Relaxed point defects in Y2MoO5 (C2/m)

Each is one defect in a periodic cell, named by the atoms that it adds and removes. Nearby atoms may have rearranged, and its site needn't be the most stable one. Unless it was free, the lattice is the bulk crystal's, which may come from another functional.

One O vacancy (Mo8O39Y16, charge +2, atomic moments summing to 1.8 μB), loosely relaxed in r2SCAN:
63
Lattice="-5.4718 -5.6767 6.3486 5.4718 -5.6767 -6.3486 6.3458 -5.6767 6.2533" pbc="T T T"
O 6.131 -7.102 -4.511
Y 4.49 -5.673 -3.536
O 2.747 -7.09 -3.179
O 2.743 -4.264 -3.174
Y 6.894 -8.532 -2.878
O 5.258 -7.099 -1.867
Y 3.427 -8.52 -1.598
O 1.504 -8.492 -0.507
O 7.196 -8.502 -0.526
O 1.498 -2.857 -0.505
Mo 5.909 -10.174 -0.06
Mo 5.899 -6.911 -0.053
Mo 0.022 -7.236 -0.005
Mo 0.015 -4.119 -0.002
O 10.53 -11.354 0.378
O 4.615 -8.508 0.421
O 4.397 -5.677 0.419
O 4.38 -11.355 0.45
Y 2.457 -11.351 1.547
Y 8.381 -8.523 1.493
Y 2.497 -5.681 1.587
O 6.574 -12.784 1.795
O 0.665 -9.927 1.842
O 6.571 -9.923 1.798
O 0.672 -7.061 1.824
O 6.546 -7.097 1.759
O 0.671 -4.291 1.815
Y 4.929 -8.54 2.781
Y -0.997 -5.68 2.836
O 3.165 -12.774 3.136
O 3.172 -9.933 3.137
O 3.188 -7.097 3.13
O 3.184 -4.255 3.124
Y 7.328 -11.356 3.381
Y 1.423 -8.498 3.472
O 5.695 -12.736 4.422
O 5.702 -9.97 4.429
O -0.234 -7.112 4.441
O 5.701 -7.104 4.412
O -0.235 -4.244 4.439
O -0.215 -9.93 4.483
Y 3.868 -11.356 4.701
Y 3.901 -5.672 4.712
Y -2.046 -8.509 4.752
O 1.915 -11.353 5.801
O 1.721 -8.525 5.825
O 1.96 -5.673 5.783
O -4.185 -5.677 5.876
Mo 6.335 -15.379 6.258
Mo 0.427 -10.118 6.296
Mo 6.337 -7.319 6.256
Mo 0.429 -6.856 6.292
O 5.053 -11.354 6.725
O 4.84 -8.51 6.746
O 4.84 -14.196 6.751
O -0.861 -8.524 6.771
Y 2.908 -8.506 7.841
O 1.074 -9.931 8.106
Y -0.545 -8.49 9.132
O 3.587 -12.772 9.421
O 3.589 -9.935 9.42
Y 1.853 -11.35 9.784
O 0.23 -9.926 10.755

One O vacancy (Mo8O39Y16, charge +1, atomic moments summing to 0.9 μB), loosely relaxed in r2SCAN:
63
Lattice="-5.4718 -5.6767 6.3486 5.4718 -5.6767 -6.3486 6.3458 -5.6767 6.2533" pbc="T T T"
O 6.142 -7.098 -4.529
Y 4.484 -5.671 -3.53
Y 6.886 -8.516 -2.862
O 5.245 -7.099 -1.915
Y 3.45 -8.507 -1.598
O 1.505 -8.483 -0.516
O 7.21 -8.511 -0.53
O 1.494 -2.863 -0.511
Mo 5.908 -10.162 -0.06
Mo 5.899 -6.869 -0.053
Mo 0.029 -7.233 -0.011
Mo 0.017 -4.123 -0.005
O 4.384 -11.354 0.444
O 10.527 -11.354 0.379
O 4.601 -8.514 0.425
O 4.363 -5.679 0.431
Y 2.469 -11.349 1.534
Y 8.36 -8.51 1.492
Y 2.493 -5.686 1.591
O 6.566 -12.779 1.799
O 0.68 -9.931 1.828
O 6.565 -9.929 1.802
O 0.666 -7.068 1.839
O 6.564 -7.097 1.804
O 0.667 -4.284 1.819
Y 4.935 -8.523 2.762
Y -0.989 -5.684 2.837
O 3.167 -12.774 3.12
O 9.075 -12.766 3.069
O 3.18 -9.933 3.124
O 9.068 -9.941 3.076
O 3.184 -7.097 3.143
O 3.175 -4.258 3.134
Y 7.322 -11.359 3.376
Y 1.415 -8.513 3.486
O 5.683 -12.742 4.419
O 5.696 -9.964 4.432
O -0.23 -9.929 4.437
O -0.231 -7.105 4.444
O 5.693 -7.099 4.424
O -0.229 -4.252 4.439
Y 3.863 -11.359 4.691
Y 3.89 -5.67 4.72
Y -2.024 -8.523 4.754
O 1.954 -11.352 5.8
O 1.736 -8.518 5.821
O 1.958 -5.675 5.791
O -4.187 -5.677 5.876
Mo 6.331 -15.376 6.26
Mo 0.429 -10.161 6.295
Mo 6.333 -7.315 6.257
Mo 0.431 -6.868 6.291
O 5.062 -11.353 6.721
O 4.848 -14.199 6.767
O -0.874 -8.517 6.774
O 4.847 -8.503 6.758
Y 2.885 -8.519 7.84
O 1.091 -9.931 8.15
Y -0.541 -8.508 9.113
O 3.605 -12.774 9.427
O 3.609 -9.933 9.422
Y 1.861 -11.348 9.778
O 0.22 -9.929 10.764

One Y vacancy (Mo8O40Y15, charge -3), loosely relaxed in r2SCAN:
63
Lattice="-5.4718 -5.6767 6.3486 5.4718 -5.6767 -6.3486 6.3458 -5.6767 6.2533" pbc="T T T"
O 6.331 -7.177 -4.616
Y 6.874 -8.468 -2.866
O 5.341 -7.152 -1.864
Y 3.471 -8.436 -1.652
O 7.212 -8.55 -0.506
O 1.514 -8.478 -0.536
O 1.307 -5.676 -0.461
O 1.512 -2.877 -0.525
Mo 5.897 -10.154 -0.066
Mo 5.86 -6.859 -0.057
Mo 0.019 -7.341 -0.021
Mo 0.016 -4.014 -0.016
Mo -0.017 -9.728 0.052
Mo -0.015 -1.624 0.058
O 10.532 -11.354 0.263
O 4.369 -11.36 0.424
O 4.57 -8.512 0.434
O 4.377 -5.689 0.462
Y 8.359 -8.544 1.525
Y 2.447 -11.351 1.551
Y 2.432 -5.677 1.554
O 0.853 -9.854 1.738
O 6.52 -12.748 1.782
O 6.502 -9.955 1.788
O 6.613 -7.118 1.801
O 0.658 -7.096 1.86
O 0.659 -4.256 1.863
Y 4.948 -8.511 2.771
Y -0.98 -5.676 2.804
O 3.165 -7.103 3.12
O 3.173 -4.252 3.114
O 8.868 -12.876 3.157
O 3.194 -12.771 3.158
O 3.196 -9.933 3.154
O 8.848 -9.816 3.166
O -2.708 -7.075 3.164
O -2.714 -4.271 3.16
Y 7.367 -11.351 3.444
Y 1.394 -8.56 3.474
O 5.645 -12.776 4.404
O 5.642 -9.93 4.409
O -0.232 -7.094 4.429
O 5.711 -7.091 4.367
O -0.243 -4.256 4.431
O -0.197 -9.876 4.497
Y 3.9 -11.352 4.719
Y -2.013 -8.582 4.706
Y 3.934 -5.676 4.698
O 1.974 -11.33 5.798
O 1.773 -8.486 5.818
O 1.956 -5.673 5.772
O -4.166 -5.674 5.851
Mo 0.468 -10.158 6.254
Mo 0.436 -6.87 6.277
O 5.054 -11.355 6.726
O 4.817 -14.205 6.777
O -0.859 -8.515 6.775
O 4.818 -8.498 6.781
Y 2.886 -8.486 7.878
O 1.105 -9.907 8.168
Y -0.524 -8.52 9.112
Y 1.854 -11.35 9.776
O 0.233 -9.935 10.725

One Y vacancy (Mo8O40Y15, charge -1, atomic moments summing to 1.8 μB), loosely relaxed in r2SCAN:
63
Lattice="-5.4718 -5.6767 6.3486 5.4718 -5.6767 -6.3486 6.3458 -5.6767 6.2533" pbc="T T T"
O 5.939 -7.169 -4.532
Y 4.508 -5.678 -3.504
O 2.764 -7.113 -3.174
O 2.757 -4.241 -3.178
Y 6.928 -8.461 -2.878
O 5.249 -7.094 -1.884
Y 3.478 -8.539 -1.58
O 1.498 -8.53 -0.522
O 7.211 -8.498 -0.514
O 1.317 -5.673 -0.491
O 1.5 -2.825 -0.524
Mo 5.909 -10.163 -0.048
Mo 0.049 -9.774 0.032
Mo 5.919 -6.867 -0.033
Mo 0.051 -1.579 0.03
O 4.433 -11.376 0.447
O 10.521 -11.355 0.364
O 4.609 -8.493 0.428
O 4.389 -5.687 0.468
Y 8.368 -8.507 1.484
Y 2.475 -5.675 1.533
O 6.633 -12.784 1.788
O 0.461 -9.856 1.819
O 6.601 -9.924 1.797
O 0.673 -7.09 1.781
O 6.591 -7.104 1.823
O 0.665 -4.263 1.79
Y 4.89 -8.538 2.771
Y -0.959 -5.678 2.823
O 3.158 -7.07 3.092
O 3.16 -4.281 3.089
O -2.718 -7.085 3.165
O -2.721 -4.268 3.166
O 3.217 -12.918 3.354
Y 7.367 -11.356 3.392
O 3.218 -9.788 3.354
Y 1.453 -8.565 3.478
O 5.78 -12.751 4.389
O 5.777 -9.953 4.394
O -0.182 -7.11 4.41
O 5.642 -7.098 4.44
O -0.209 -4.25 4.427
O -0.233 -9.941 4.467
Y 3.83 -11.353 4.633
Y 3.857 -5.675 4.689
Y -1.986 -8.488 4.767
O 1.976 -11.354 5.839
O 1.718 -8.541 5.841
O -4.276 -5.674 5.801
O 1.979 -5.658 5.799
Mo 6.34 -12.967 6.22
Mo 6.342 -9.738 6.218
Mo 0.442 -10.163 6.317
Mo 0.389 -6.852 6.322
O 4.853 -14.149 6.695
O 5.072 -11.354 6.695
O 4.854 -8.552 6.693
O -0.883 -8.553 6.786
Y 2.895 -8.526 7.826
O 1.112 -9.928 8.175
Y -0.578 -8.491 9.12
Y 1.841 -11.353 9.775
O 0.167 -9.931 10.792

One Mo vacancy (Mo7O40Y16, charge -2), loosely relaxed in r2SCAN:
63
Lattice="-5.4718 -5.6767 6.3486 5.4718 -5.6767 -6.3486 6.3458 -5.6767 6.2533" pbc="T T T"
O 6.128 -7.182 -4.504
Y 4.536 -5.607 -3.659
O 2.704 -7.066 -3.117
Y 6.888 -8.502 -2.864
O 5.215 -7.03 -1.898
Y 3.437 -8.443 -1.574
O 1.406 -8.481 -0.465
O 7.228 -8.438 -0.532
O 1.26 -5.787 -0.45
O 1.549 -3.079 -0.499
Mo 5.914 -10.1 -0.054
Mo 5.909 -6.789 -0.052
O 10.321 -11.795 0.443
O 4.595 -8.439 0.427
O 4.397 -11.261 0.479
O 4.399 -5.608 0.514
Y 2.341 -11.335 1.482
Y 8.377 -8.443 1.473
Y 2.456 -5.663 1.582
O 6.578 -12.694 1.805
O 6.6 -9.863 1.79
O 0.618 -7.111 1.778
O 6.602 -7.029 1.796
O 0.644 -4.323 1.887
O 0.74 -10.05 2.068
Y 4.928 -8.502 2.76
Y -1.013 -5.622 2.814
O 9.084 -9.874 3.029
O 3.18 -12.754 3.13
O 3.236 -9.897 3.134
O 3.163 -7.078 3.117
O 3.109 -4.22 3.109
O -2.741 -4.198 3.217
Y 7.357 -11.3 3.432
Y 1.406 -8.559 3.465
O 5.699 -9.999 4.36
O 5.687 -7.183 4.401
O -0.227 -7.017 4.437
O 5.726 -12.787 4.466
O -0.32 -9.85 4.51
O -0.263 -4.186 4.458
Y 3.888 -11.338 4.663
Y -2.053 -8.419 4.76
Y 4.003 -5.657 4.763
O 1.945 -11.283 5.732
O 1.731 -8.435 5.806
O -3.977 -6.119 5.802
O 1.948 -5.575 5.764
Mo 6.344 -13.178 6.25
Mo 6.344 -9.814 6.249
Mo 6.346 -7.434 6.249
Mo 0.435 -10.085 6.298
Mo 0.43 -6.793 6.299
O 4.939 -14.16 6.71
O 5.085 -11.468 6.696
O 4.793 -8.756 6.743
O -0.866 -8.436 6.791
Y 2.925 -8.422 7.834
O 1.19 -9.85 8.085
Y -0.534 -8.559 9.131
O 3.642 -12.743 9.361
Y 1.808 -11.283 9.904
O 0.132 -10.049 10.528

One interstitial O atom (Mo8O41Y16, charge -2), loosely relaxed in r2SCAN:
65
Lattice="-5.4718 -5.6767 6.3486 5.4718 -5.6767 -6.3486 6.3458 -5.6767 6.2533" pbc="T T T"
O 5.986 -7.066 -4.381
Y 4.505 -5.65 -3.547
O 2.786 -4.239 -3.223
O 2.737 -7.067 -3.144
Y 6.874 -8.511 -2.939
O 5.219 -7.068 -1.844
Y 3.466 -8.506 -1.587
O 1.234 -3.245 -1.224
O 1.529 -8.47 -0.514
O 7.189 -8.468 -0.499
O 1.271 -5.738 -0.467
Mo 0.286 -1.749 -0.061
Mo 5.926 -10.121 -0.021
Mo 0.03 -9.715 -0.027
Mo 5.886 -6.838 -0.016
O 10.633 -11.368 0.328
O 4.472 -11.288 0.513
O 4.587 -8.49 0.459
O 4.391 -5.619 0.496
Y 2.429 -11.446 1.481
Y 8.385 -8.474 1.545
Y 2.449 -5.706 1.561
O 6.632 -12.731 1.819
O 0.664 -9.934 1.831
O 6.612 -9.884 1.833
O 6.574 -7.082 1.827
O 0.686 -4.32 1.81
O 0.654 -7.117 1.867
Y 4.914 -8.539 2.81
Y -0.956 -5.676 2.825
O 3.124 -9.952 3.129
O 3.174 -7.11 3.138
O 3.178 -4.274 3.115
O 3.175 -12.814 3.158
O -2.713 -7.056 3.21
O -2.691 -4.227 3.162
Y 7.355 -11.274 3.472
Y 1.41 -8.541 3.476
O 5.686 -12.791 4.394
O 5.478 -10.046 4.387
O 5.696 -7.089 4.413
O -0.193 -4.23 4.446
O -0.223 -9.903 4.481
O -0.204 -7.065 4.494
Y 3.839 -11.422 4.692
Y 3.963 -5.693 4.718
Y -2.085 -8.438 4.921
O 1.964 -11.347 5.819
O 1.84 -8.486 5.814
O 2.029 -5.63 5.814
O -4.116 -5.491 5.752
Mo 6.317 -9.772 6.18
Mo 6.309 -13.025 6.252
Mo 0.499 -10.135 6.296
Mo 0.543 -6.823 6.301
O 4.795 -14.213 6.74
O -3.186 -7.647 6.735
O 4.981 -11.401 6.759
O -0.681 -8.498 6.785
O 4.97 -8.501 6.844
Y 2.971 -8.474 7.849
O 1.175 -9.888 8.158
Y -0.536 -8.506 9.091
Y 1.863 -11.32 9.776
O 0.193 -9.918 10.716

One interstitial Y atom (Mo8O40Y17, charge +3), loosely relaxed in r2SCAN:
65
Lattice="-5.4718 -5.6767 6.3486 5.4718 -5.6767 -6.3486 6.3458 -5.6767 6.2533" pbc="T T T"
O 6.145 -7.217 -4.495
Y 4.588 -5.706 -3.573
Y 6.869 -8.603 -2.762
O 5.267 -7.124 -1.913
Y 3.455 -8.44 -1.784
O 7.161 -8.575 -0.512
O 1.303 -5.704 -0.476
O 1.593 -8.56 -0.445
O 1.591 -2.847 -0.445
Mo 5.888 -10.195 -0.047
Mo 0.006 -7.321 -0.006
Mo 5.871 -6.883 -0.045
Mo 0.003 -4.086 -0.004
O 10.464 -11.38 0.388
O 4.49 -8.576 0.445
O 4.384 -5.714 0.44
O 4.295 -11.382 0.475
Y 2.735 -9.871 1.012
Y 8.336 -8.542 1.441
Y 2.465 -5.703 1.564
O 6.521 -12.814 1.793
O 6.518 -9.951 1.793
O 0.682 -7.122 1.844
O 6.582 -7.109 1.776
O 0.685 -4.282 1.843
O 0.666 -9.864 1.858
Y -0.987 -5.705 2.79
Y 5.047 -8.47 2.879
O 9.095 -12.769 2.961
O 9.091 -9.992 2.96
O 3.23 -12.913 3.111
O 3.23 -9.849 3.107
O 3.201 -7.119 3.139
O 3.203 -4.289 3.138
Y 7.337 -11.381 3.391
Y 1.399 -8.482 3.583
O 5.729 -12.788 4.399
O -0.227 -9.962 4.446
O 5.73 -9.973 4.398
O 5.779 -7.061 4.414
O -0.297 -7.13 4.47
O -0.298 -4.283 4.471
Y 3.874 -11.377 4.608
Y -2.024 -8.641 4.567
Y 3.898 -5.704 4.698
O 1.939 -11.369 5.76
O 1.706 -8.512 5.832
O 1.904 -5.705 5.766
O -4.092 -5.702 6.06
Mo 6.251 -15.39 6.294
Mo 0.436 -10.206 6.289
Mo 6.257 -7.366 6.295
Mo 0.42 -6.892 6.298
O 4.798 -14.185 6.698
O 5.054 -11.381 6.689
O 4.802 -8.573 6.701
O -0.971 -8.509 6.791
Y -2.728 -7.221 7.36
Y 2.866 -8.543 7.793
O 1.089 -9.976 8.13
Y -0.424 -8.616 9.229
O 3.615 -12.816 9.372
O 3.611 -9.944 9.375
Y 1.901 -11.382 9.763
O 0.307 -10.023 10.766

One interstitial Y atom (Mo8O40Y17, charge +2, atomic moments summing to 0.9 μB), loosely relaxed in r2SCAN:
65
Lattice="-5.4718 -5.6767 6.3486 5.4718 -5.6767 -6.3486 6.3458 -5.6767 6.2533" pbc="T T T"
O 6.151 -7.215 -4.49
Y 4.589 -5.703 -3.578
Y 6.862 -8.61 -2.759
O 5.261 -7.119 -1.916
Y 3.456 -8.447 -1.787
O 1.594 -8.565 -0.453
O 7.169 -8.553 -0.514
O 1.308 -5.703 -0.477
O 1.593 -2.845 -0.452
Mo 5.889 -10.193 -0.05
Mo 0.009 -7.315 -0.006
Mo 5.875 -6.885 -0.048
Mo 0.007 -4.094 -0.005
O 10.458 -11.382 0.392
O 4.485 -8.561 0.447
O 4.381 -5.713 0.442
O 4.293 -11.381 0.479
Y 2.741 -9.87 1.01
Y 8.332 -8.55 1.441
Y 2.464 -5.704 1.569
O 6.54 -12.834 1.817
O 6.537 -9.928 1.818
O 6.579 -7.104 1.779
O 0.675 -9.869 1.864
O 0.696 -7.114 1.856
O 0.695 -4.291 1.857
Y -0.979 -5.705 2.797
Y 5.052 -8.478 2.881
O 9.104 -12.766 2.963
O 9.1 -9.994 2.963
O 3.225 -12.913 3.107
O 3.227 -9.85 3.106
O 3.204 -7.119 3.145
O 3.205 -4.29 3.143
Y 7.324 -11.381 3.379
Y 1.391 -8.475 3.585
O 5.712 -12.778 4.39
O -0.227 -9.967 4.442
O 5.711 -9.983 4.391
O -0.312 -7.145 4.444
O 5.776 -7.058 4.408
O -0.315 -4.265 4.445
Y 3.877 -11.38 4.608
Y -2.019 -8.635 4.563
Y 3.896 -5.704 4.704
O 1.941 -11.371 5.759
O 1.708 -8.532 5.831
O 1.902 -5.705 5.766
O -4.082 -5.702 6.057
Mo 6.254 -15.392 6.293
Mo 0.43 -10.204 6.29
Mo 6.257 -7.369 6.293
Mo 0.417 -6.894 6.298
O 4.803 -14.194 6.705
O 5.057 -11.381 6.691
O 4.804 -8.564 6.706
O -0.98 -8.523 6.794
Y -2.726 -7.218 7.357
Y 2.86 -8.536 7.792
O 1.09 -9.981 8.131
Y -0.42 -8.608 9.23
O 3.603 -12.817 9.367
O 3.6 -9.943 9.367
Y 1.899 -11.381 9.766
O 0.302 -10.026 10.759

One interstitial Mo atom (Mo9O40Y16, charge +4), loosely relaxed in r2SCAN:
65
Lattice="-5.4718 -5.6767 6.3486 5.4718 -5.6767 -6.3486 6.3458 -5.6767 6.2533" pbc="T T T"
O 6.444 -7.092 -4.539
Y 4.499 -5.696 -3.506
O 2.741 -7.107 -3.167
Y 6.772 -8.551 -2.771
O 5.232 -7.136 -1.884
Y 3.394 -8.522 -1.588
O 7.134 -8.606 -0.511
O 1.276 -5.647 -0.459
O 1.485 -8.563 -0.437
O 1.729 -2.883 -0.2
Mo 5.837 -10.193 -0.007
Mo -0.02 -9.678 0.022
Mo 5.892 -6.913 -0.035
Mo 0.025 -4.067 0.019
Mo 0.04 -1.594 0.049
O 4.249 -11.671 0.405
O 10.536 -11.407 0.431
O 4.423 -5.686 0.428
O 4.53 -8.594 0.475
Y 2.478 -10.888 1.508
Y 8.336 -8.539 1.468
Y 2.471 -5.652 1.483
O 6.624 -12.804 1.776
O 6.492 -9.952 1.814
O 0.691 -7.06 1.82
O 6.554 -7.12 1.773
O 0.541 -9.847 1.897
O 0.611 -4.262 1.88
O 3.158 -3.806 2.573
Y 4.958 -8.46 2.828
Y -1.003 -5.67 2.827
O 3.351 -12.651 2.929
O 9.1 -9.959 3.022
O 3.198 -9.789 3.241
O 3.206 -6.955 3.15
O -2.741 -4.264 3.19
Y 7.349 -11.359 3.418
Y 1.431 -8.421 3.518
O 5.736 -12.687 4.419
O -0.212 -7.127 4.43
O -0.18 -9.963 4.46
O 5.746 -9.896 4.453
O 5.769 -7.095 4.451
O -0.292 -4.275 4.504
Y -1.956 -8.549 4.589
Y 3.902 -11.32 4.695
Y 3.923 -5.757 4.831
O 1.939 -11.453 5.763
O 1.766 -8.522 5.828
O 1.888 -5.657 5.774
O -4.197 -5.636 5.89
Mo 6.282 -12.978 6.305
Mo 0.453 -10.188 6.294
Mo 0.45 -6.912 6.293
O 4.778 -14.124 6.73
O 5.021 -11.283 6.726
O -0.82 -8.573 6.775
O 4.928 -8.448 6.781
Mo -2.529 -7.89 7.547
Y 2.948 -8.537 7.842
O 1.162 -9.968 8.142
Y -0.253 -8.527 9.261
O 3.59 -12.799 9.396
Y 1.884 -11.376 9.782
O 0.082 -10.015 10.798

One interstitial Mo atom (Mo9O40Y16, charge +3, atomic moments summing to 0.9 μB), loosely relaxed in r2SCAN:
65
Lattice="-5.4718 -5.6767 6.3486 5.4718 -5.6767 -6.3486 6.3458 -5.6767 6.2533" pbc="T T T"
O 6.277 -7.164 -4.451
Y 4.512 -5.736 -3.533
O 2.746 -7.099 -3.185
Y 6.879 -8.497 -2.626
O 5.245 -7.093 -1.844
Y 3.448 -8.497 -1.576
O 1.511 -2.819 -0.992
O 1.508 -8.496 -0.456
O 7.246 -8.5 -0.461
O 1.328 -5.699 -0.47
Mo 0.121 -4.058 -0.065
Mo 0.122 -1.579 -0.066
Mo 5.92 -10.136 0.006
Mo 0.026 -9.722 0.025
Mo 0.028 -7.268 0.025
Mo 5.916 -6.86 0.007
O 10.613 -11.363 0.387
O 4.389 -11.316 0.474
O 4.615 -8.496 0.475
O 4.389 -5.681 0.475
Mo 2.15 -2.816 0.933
Y 8.383 -8.497 1.472
Y 2.504 -11.242 1.599
Y 2.506 -5.749 1.6
O 6.556 -12.781 1.808
O 0.663 -9.918 1.837
O 6.575 -9.907 1.831
O 0.665 -7.072 1.836
O 6.582 -7.087 1.83
O 0.806 -4.149 1.898
Y 4.966 -8.497 2.826
Y -0.959 -5.583 2.817
O 9.155 -9.964 2.954
O 3.203 -12.787 3.104
O 3.205 -4.211 3.109
O 3.193 -9.906 3.204
O 3.191 -7.088 3.207
O -2.726 -4.219 3.164
Y 7.367 -11.342 3.4
Y 1.458 -8.497 3.552
O -0.179 -9.955 4.434
O 5.689 -9.971 4.42
O -0.174 -7.044 4.432
O 5.69 -7.02 4.418
O 5.722 -12.744 4.462
Y -1.887 -8.498 4.49
O -0.232 -4.225 4.507
Y 3.885 -11.349 4.741
Y 3.885 -5.646 4.744
O 1.948 -11.325 5.841
O 1.943 -5.667 5.841
O 1.657 -8.5 5.871
O -4.143 -5.611 5.879
Mo 0.379 -10.174 6.323
Mo 0.368 -6.826 6.327
O 4.871 -14.17 6.733
O 5.142 -11.306 6.735
O -1.315 -8.494 6.781
O 5.067 -8.495 6.842
Y 2.921 -8.498 7.818
O 1.079 -9.892 8.159
Y -0.475 -8.498 9.207
O 3.686 -12.706 9.302
Y 1.897 -11.33 9.748
O 0.25 -9.925 10.812

O in place of one Y atom (Mo8O41Y15, charge +1), loosely relaxed in r2SCAN:
64
Lattice="-5.4718 -5.6767 6.3486 5.4718 -5.6767 -6.3486 6.3458 -5.6767 6.2533" pbc="T T T"
O 6.128 -7.188 -4.638
Y 6.883 -8.471 -2.903
O 5.275 -7.163 -1.743
Y 3.367 -8.51 -1.634
O 1.344 -8.47 -0.625
O 7.186 -8.531 -0.536
O 1.23 -5.671 -0.46
O 1.367 -2.842 -0.52
Mo 5.853 -10.162 -0.065
Mo 5.865 -6.962 -0.075
O 10.49 -11.339 0.238
O 4.351 -11.367 0.36
O 4.599 -8.519 0.414
O 4.469 -5.731 0.607
Y 8.38 -8.557 1.521
Y 2.4 -11.352 1.636
O 0.706 -9.759 1.582
Y 2.424 -5.717 1.568
O 6.505 -12.754 1.74
O 6.546 -9.971 1.716
O 0.575 -7.088 1.732
O 6.587 -7.173 1.771
O 0.614 -4.271 1.778
O 3.523 -9.862 2.807
Y 5.01 -8.448 2.769
Y -1.006 -5.689 2.834
O 3.236 -12.888 3.055
O 3.113 -7.135 3.121
O 3.117 -4.281 3.099
O 8.872 -12.891 3.175
O 8.843 -9.785 3.206
Y 7.386 -11.349 3.399
Y 1.464 -8.782 3.469
O 1.653 -10.954 3.668
O -0.224 -7.158 4.434
O 5.684 -7.06 4.425
O -0.22 -4.238 4.423
O 5.615 -12.694 4.457
O 5.668 -9.941 4.468
Y 3.591 -11.28 4.567
O -0.349 -9.867 4.704
Y 3.801 -5.701 4.653
Y -2.143 -8.484 4.753
O 1.704 -8.557 5.835
O 1.891 -5.704 5.763
O -4.259 -5.681 5.852
O 1.88 -11.375 6.111
Mo 6.256 -15.478 6.249
Mo 6.267 -12.926 6.193
Mo 6.256 -9.758 6.224
Mo 0.375 -10.107 6.297
Mo 6.272 -7.236 6.312
Mo 0.386 -6.905 6.261
O 4.816 -14.19 6.703
O 4.992 -11.334 6.718
O 4.799 -8.505 6.736
O -0.909 -8.503 6.818
Y 2.875 -8.482 7.883
O 1.049 -9.869 8.142
Y -0.545 -8.513 9.125
O 3.598 -12.733 9.404
O 3.593 -9.964 9.412
Y 1.827 -11.354 9.722
O 0.191 -9.946 10.734

O in place of one Y atom (Mo8O41Y15, charge +3), loosely relaxed in r2SCAN:
64
Lattice="-5.4718 -5.6767 6.3486 5.4718 -5.6767 -6.3486 6.3458 -5.6767 6.2533" pbc="T T T"
Y 4.729 -5.704 -3.432
O 2.819 -7.137 -3.181
O 2.835 -4.209 -3.186
Y 7.029 -8.172 -2.933
Y 3.385 -8.583 -1.559
O 5.126 -7.134 -1.64
O 1.421 -2.847 -0.558
O 7.172 -8.441 -0.514
O 1.344 -5.659 -0.53
O 1.488 -8.562 -0.429
Mo 5.937 -10.085 -0.081
Mo 0.043 -9.836 -0.008
Mo 5.88 -6.932 0.022
O 10.513 -11.362 0.296
O 4.552 -11.35 0.385
O 4.658 -8.555 0.468
O 4.502 -5.634 0.624
Y 8.507 -8.498 1.441
Y 2.446 -5.648 1.527
O 6.666 -12.783 1.655
O 6.666 -9.906 1.668
O 0.318 -9.744 1.749
O 0.623 -7.06 1.714
O 0.567 -4.299 1.66
O 0.237 -1.705 1.7
O 6.627 -7.14 1.775
Y 4.943 -8.497 2.787
Y -0.922 -5.669 2.798
O 3.147 -4.252 3.028
O 3.293 -9.669 3.135
O -2.671 -7.074 3.135
O 3.133 -7.04 3.075
O -2.675 -4.278 3.144
Y 7.491 -11.337 3.343
Y 1.495 -8.618 3.346
O 1.416 -11.593 3.423
O 3.52 -13.079 3.514
O 5.803 -10.048 4.341
O 6.029 -12.812 4.36
Y 3.484 -11.269 4.436
O 5.667 -7.063 4.378
O -0.15 -7.126 4.48
O -0.14 -4.189 4.488
O -0.254 -9.875 4.626
Y 3.846 -5.635 4.601
Y -2.068 -8.453 4.767
O 1.914 -5.657 5.746
O 1.732 -8.552 5.795
O -4.273 -5.704 5.796
O 1.838 -11.36 5.942
Mo 6.315 -12.941 6.136
Mo 6.298 -9.804 6.125
Mo 6.343 -7.236 6.203
Mo 0.436 -10.076 6.327
Mo 0.479 -6.912 6.27
O 4.854 -14.17 6.505
O 4.798 -8.603 6.453
O 5.057 -11.4 6.608
O -0.797 -8.472 6.785
Y 3.043 -8.515 7.796
O 1.197 -9.883 8.084
Y -0.47 -8.567 9.125
Y 1.891 -11.355 9.73
O 0.251 -9.976 10.737

O in place of one Y atom (Mo8O41Y15, charge -1, atomic moments summing to 3.7 μB), loosely relaxed in r2SCAN:
64
Lattice="-5.4718 -5.6767 6.3486 5.4718 -5.6767 -6.3486 6.3458 -5.6767 6.2533" pbc="T T T"
O 5.81 -7.273 -4.567
Y 4.634 -5.753 -3.345
O 2.812 -4.245 -3.17
Y 7.053 -8.42 -3.036
Y 3.374 -8.638 -1.566
O 4.444 -6.838 -1.442
O 7.272 -8.476 -0.572
O 1.334 -5.72 -0.558
O 1.519 -2.853 -0.556
O 1.48 -8.589 -0.498
Mo 5.99 -6.801 -0.233
Mo 5.964 -10.055 -0.13
Mo 0.021 -9.828 0.029
Mo 0.045 -1.62 -0.033
O 10.51 -11.4 0.299
O 4.488 -11.264 0.295
O 4.715 -8.525 0.397
O 4.621 -5.508 0.649
Y 2.533 -5.686 1.432
Y 8.413 -8.492 1.468
O 6.63 -12.721 1.663
O 6.665 -9.927 1.688
O 0.689 -7.099 1.731
O 6.605 -7.112 1.702
O 0.707 -4.306 1.693
O 0.435 -9.892 1.821
Y 4.931 -8.554 2.708
Y -0.905 -5.65 2.746
O 3.365 -12.914 3.013
O 9.078 -12.848 2.965
O 3.187 -7.084 2.999
O 3.211 -4.302 3.031
O -2.682 -7.079 3.132
Y 7.425 -11.376 3.346
O 3.226 -9.779 3.307
Y 1.474 -8.548 3.381
O 5.82 -12.793 4.339
O 1.213 -12.123 4.252
O 5.821 -9.992 4.301
O -0.147 -7.054 4.397
O 5.673 -7.127 4.351
O -0.131 -4.128 4.367
Y 3.575 -11.456 4.518
O -0.177 -9.801 4.541
Y 3.903 -5.706 4.61
Y -1.998 -8.447 4.742
O 1.975 -5.623 5.7
O 1.764 -8.429 5.778
O -4.28 -5.714 5.759
Mo 6.335 -9.79 6.117
Mo 6.319 -13.001 6.166
O 2.14 -11.109 6.222
Mo 0.539 -10.02 6.322
Mo 0.456 -6.806 6.256
O 4.828 -14.181 6.638
O 5.085 -11.394 6.627
O 4.849 -8.61 6.558
O -0.801 -8.436 6.736
Y 2.998 -8.538 7.761
O 1.158 -9.78 8.183
Y -0.491 -8.527 9.097
O 3.662 -9.997 9.338
Y 1.843 -11.367 9.682
O 0.195 -9.976 10.756
